Relaxed structures: I4/mmm Ba4Sb2O(101) on I-42d CuGaS2(103)

1 cell of Ba4Sb2O(101) on 1 of CuGaS2(103), with [010] along [010]; the film is strained by +1.0% and +0.4% in the plane and −0.3% along its normal. The learned potential PET-MAD placed the film on the substrate, for up to three pairs of terminations. DFT then relaxed up to 6 Å on each side of the interface, with the rest of the substrate held and the rest of the film rigid, and the same atoms of each slab alone.

The strained slab of I4/mmm Ba4Sb2O(101) alone (20 Ba, 5 O and 10 Sb atoms), relaxed in r2SCAN+rVV10:
35
Lattice="5.3055 0 0 -2.6528 9.5236 0 0 0 38.4" pbc="T T F"
Ba -0.777 5.489 7.306
O 1.645 6.171 7.545
Ba 1.777 8.443 8.536
Sb 4.488 2.442 9.171
Ba 1.842 4.657 9.71
Sb -0.87 7.242 10.485
Ba 1.808 1.164 11.464
Ba -0.843 4.116 12.301
O 1.81 4.122 12.301
Ba 1.807 7.149 13.155
Sb 4.469 0.978 14.122
Ba 1.809 3.386 14.816
Sb -0.846 5.796 15.511
Ba -0.838 9.149 16.477
O 1.81 2.662 17.333
Ba 4.463 2.657 17.333
Ba 1.807 5.69 18.188
Sb 1.816 9.042 19.154
Ba 1.809 1.927 19.848
Sb -0.846 4.337 20.543
Ba -0.838 7.69 21.509
O 1.81 1.203 22.366
Ba 4.463 1.198 22.366
Ba 1.807 4.231 23.22
Sb 1.816 7.583 24.187
Ba 1.809 0.467 24.881
Sb 4.459 2.878 25.576
Ba -0.839 6.371 26.623
Ba 1.812 9.224 27.378
O -0.843 8.96 27.488
Ba 1.805 2.914 28.087
Sb 1.804 6.193 29.391
Ba -0.84 8.86 30.081
Sb 4.461 1.601 30.194
Ba -0.851 4.698 31.087

The interface (20 Ba, 16 Cu, 16 Ga, 5 O, 32 S and 10 Sb atoms), relaxed in r2SCAN+rVV10:
99
Lattice="5.3055 0 0 -2.6528 9.5236 0 0 0 61.44" pbc="T T F"
S 3.842 0.803 6.885
S 1.322 6.67 7.704
Ga 2.185 8.774 7.9
S 1.344 3.039 8.611
Ga 2.302 5.022 8.806
Cu 2.83 1.152 8.851
S -1.349 8.917 9.337
Cu 0.097 7.101 9.611
S -1.229 5.278 10.13
Ga 0.002 3.321 10.41
S 3.947 1.549 10.818
Ga 2.679 9.28 11.188
S 1.323 7.458 11.53
Cu 2.633 5.607 11.883
S 1.314 3.783 12.267
Cu 2.653 1.97 12.642
S 1.326 0.145 13.008
Ga 0 7.84 13.37
S -1.329 6.013 13.735
Ga 0 4.187 14.099
S 3.979 2.358 14.462
Cu 0 0.533 14.828
S 1.329 8.23 15.192
Cu 2.653 6.403 15.556
S 1.326 4.579 15.922
Ga 2.653 2.75 16.285
S 1.324 0.923 16.649
Ga 0 8.62 17.013
S -1.326 6.791 17.376
Cu 0 4.967 17.742
S 3.982 3.14 18.106
Cu 0 1.313 18.47
S 1.326 9.012 18.836
Ga 2.653 7.183 19.199
S 1.324 5.357 19.563
Ga 2.653 3.53 19.927
S 1.326 1.701 20.291
Cu 0 9.4 20.656
S -1.324 7.573 21.02
Cu 0 5.747 21.385
S 3.979 3.922 21.75
Ga 0 2.093 22.113
S 3.977 0.267 22.477
Ga 2.653 7.963 22.842
S 1.326 6.135 23.205
Cu 2.653 4.31 23.57
S 1.329 2.483 23.935
Cu 2.653 0.657 24.299
S -1.316 8.347 24.681
Ga 0.053 6.546 25.094
S 3.966 4.733 25.386
Ga -0.042 2.895 25.702
S 4.016 1.009 26.052
Cu 2.66 8.699 26.533
S 1.356 6.894 26.956
Cu 2.829 5.126 27.358
S 1.361 3.293 27.487
Ga 2.627 1.387 27.822
S -1.311 9.097 28.344
Cu -0.536 3.589 28.673
Ga 0.192 7.369 28.969
S -1.223 5.597 29.212
Cu 2.13 9.361 29.582
S 3.793 1.866 29.681
Ba 1.808 4.308 30.724
Sb 1.436 7.677 31.345
Ba 1.645 0.65 31.793
Sb 4.34 3.143 33.036
Ba -1.065 6.571 33.718
O -1.079 9.235 34.252
Ba 4.249 0.032 34.479
Ba 1.638 3.114 35.406
Sb 1.601 6.423 36.303
Ba -1.058 8.831 36.997
Sb 4.244 1.718 37.692
Ba -1.052 5.071 38.658
O -1.058 8.107 39.515
Ba 1.595 8.102 39.515
Ba 1.592 1.612 40.369
Sb 1.601 4.964 41.336
Ba -1.058 7.372 42.03
Sb 4.244 0.259 42.725
Ba 4.253 3.612 43.691
O -1.058 6.648 44.548
Ba 1.595 6.643 44.547
Ba 1.592 0.153 45.402
Sb 1.601 3.504 46.369
Ba -1.058 5.912 47.062
Sb 1.592 8.323 47.758
Ba 4.253 2.152 48.724
O -1.058 5.189 49.58
Ba 1.595 5.183 49.58
Ba -1.06 8.147 50.423
Sb 1.595 2.058 51.415
Ba -1.056 4.655 52.163
Sb 1.595 6.864 52.705
Ba 4.248 0.904 53.402
O 4.249 3.177 54.329
Ba 1.595 3.869 54.568

The strained slab of I4/mmm Ba4Sb2O(101) alone (20 Ba, 5 O and 10 Sb atoms), relaxed in r2SCAN+rVV10:
35
Lattice="5.3055 0 0 -2.6528 9.5236 0 0 0 38.4" pbc="T T F"
Ba 1.593 4.583 7.303
Sb 1.598 7.687 8.185
Ba 1.597 0.454 8.332
Sb 4.247 3.101 8.999
Ba -1.055 6.399 10.297
O 1.597 0.33 10.928
Ba 4.249 0.077 11.012
Ba 1.597 2.914 11.773
Sb 1.603 6.426 12.83
Ba -1.056 8.834 13.524
Sb 4.247 1.72 14.219
Ba -1.05 5.074 15.185
O -1.056 8.11 16.041
Ba 1.597 8.105 16.041
Ba 1.594 1.614 16.896
Sb 1.603 4.966 17.863
Ba -1.056 7.374 18.556
Sb 4.247 0.261 19.251
Ba 4.255 3.614 20.218
Ba 1.597 6.645 21.074
O -1.056 6.651 21.074
Ba 1.594 0.155 21.928
Sb 1.603 3.507 22.895
Ba -1.056 5.915 23.589
Sb 1.594 8.325 24.284
Ba 4.255 2.155 25.25
O -1.056 5.192 26.107
Ba 1.597 5.186 26.107
Ba -1.058 8.15 26.95
Sb 1.597 2.061 27.942
Ba -1.054 4.657 28.689
Sb 1.597 6.867 29.232
Ba 4.25 0.907 29.929
O 4.251 3.179 30.855
Ba 1.597 3.872 31.095

The interface (20 Ba, 16 Cu, 16 Ga, 5 O, 32 S and 10 Sb atoms), relaxed in r2SCAN+rVV10:
99
Lattice="5.3055 0 0 -2.6528 9.5236 0 0 0 61.44" pbc="T T F"
S -1.63 8.848 6.708
Cu 2.532 0.661 7.335
S -1.418 5.256 7.326
Cu -0.427 7.234 7.729
Ga -0.41 3.707 8.412
S 4.034 1.616 8.495
Ga 2.722 9.225 8.685
S 1.332 7.414 9.116
Cu 2.847 5.596 9.322
S 1.325 3.845 9.853
Cu 2.58 1.969 10.253
S 1.306 0.111 10.601
Ga 0.02 7.828 10.938
S -1.345 6.007 11.301
Ga 0.003 4.203 11.706
S 3.979 2.358 12.049
Cu 0 0.533 12.414
S 1.329 8.23 12.778
Cu 2.653 6.403 13.143
S 1.326 4.579 13.508
Ga 2.653 2.75 13.871
S 1.324 0.923 14.236
Ga 0 8.62 14.6
S -1.326 6.791 14.963
Cu 0 4.967 15.328
S 3.982 3.14 15.693
Cu 0 1.313 16.057
S 1.326 9.012 16.423
Ga 2.653 7.183 16.785
S 1.324 5.357 17.15
Ga 2.653 3.53 17.514
S 1.326 1.701 17.877
Cu 0 9.4 18.243
S -1.324 7.573 18.607
Cu 0 5.747 18.971
S 3.979 3.922 19.337
Ga 0 2.093 19.7
S 3.977 0.267 20.064
Ga 2.653 7.963 20.428
S 1.326 6.135 20.791
Cu 2.653 4.31 21.157
S 1.329 2.483 21.521
Cu 2.653 0.657 21.885
S -1.326 8.356 22.251
Ga 0 6.527 22.614
S 3.977 4.7 22.978
Ga 0 2.873 23.343
S 3.979 1.045 23.706
Cu 2.645 8.749 24.052
S 1.33 6.92 24.433
Cu 2.646 5.088 24.822
S 1.348 3.236 25.167
Ga 2.72 1.437 25.598
S -1.35 9.168 25.863
Ga -0.039 7.381 26.221
S -1.189 5.394 26.544
Cu 0.055 3.522 27.044
S 3.969 1.788 27.457
Ga 2.339 5.597 27.835
Cu -2.576 9.52 27.775
S 1.39 7.605 27.987
S 1.29 3.992 28.897
Ga 2.642 2.108 29.451
S 1.374 0.255 29.59
Ba 1.354 8.749 30.946
Sb 3.858 2.556 31.684
Ba 1.176 4.895 32.026
Sb -1.425 7.282 33.017
Ba 1.196 1.269 33.844
O 1.152 3.972 34.481
Ba 3.817 4.221 34.684
Ba 1.186 7.282 35.53
Sb 3.826 1.075 36.481
Ba 1.167 3.483 37.175
Sb -1.489 5.894 37.87
Ba -1.48 9.247 38.837
O 1.167 2.76 39.693
Ba 3.82 2.754 39.693
Ba 1.164 5.788 40.548
Sb 1.174 9.14 41.514
Ba 1.167 2.024 42.208
Sb 3.817 4.434 42.903
Ba -1.48 7.787 43.869
O 1.167 1.3 44.726
Ba 3.82 1.295 44.726
Ba 1.164 4.328 45.58
Sb 1.174 7.68 46.547
Ba 1.167 0.565 47.241
Sb 3.817 2.975 47.936
Ba -1.48 6.328 48.902
O -1.485 9.365 49.758
Ba 1.167 9.359 49.758
Ba 1.165 2.799 50.601
Sb 1.168 6.234 51.593
Ba -1.484 8.831 52.341
Sb 3.82 1.516 52.884
Ba 3.821 5.08 53.58
O -1.485 7.353 54.507
Ba 1.167 8.045 54.746
